Relaxed crystal structures

Mn2NiSi (F-43m), relaxed in r2SCAN:
{"group": "F-43m", "cell": {"a": 5.769}, "sites": [["Si", "4a", 0, 0, 0], ["Mn", "4b", 0.5, 0.5, 0.5], ["Mn", "4c", 0.25, 0.25, 0.25], ["Ni", "4d", 0.75, 0.75, 0.75]]}

MnCoNiGa (P4/nmm), relaxed in r2SCAN:
{"group": "P4/nmm", "origin": 2, "cell": {"a": 4.053, "c": 5.745}, "sites": [["Co", "2a", 0.75, 0.25, 0], ["Ni", "2b", 0.75, 0.25, 0.5], ["Mn", "2c", 0.25, 0.25, 0.2427], ["Ga", "2c", 0.25, 0.25, 0.7555]]}

MnCoNiGa (I-4m2), relaxed in r2SCAN:
{"group": "I-4m2", "cell": {"a": 3.697, "c": 7.097}, "sites": [["Ga", "2a", 0, 0, 0], ["Co", "2b", 0, 0, 0.5], ["Mn", "2c", 0, 0.5, 0.25], ["Ni", "2d", 0, 0.5, 0.75]]}

MnCoNiGa (P42/mmc), relaxed in r2SCAN:
{"group": "P4_2/mmc", "cell": {"a": 4.054, "c": 5.745}, "sites": [["Mn", "2c", 0, 0.5, 0], ["Ga", "2d", 0, 0.5, 0.5], ["Co", "2e", 0, 0, 0.25], ["Ni", "2f", 0.5, 0.5, 0.25]]}
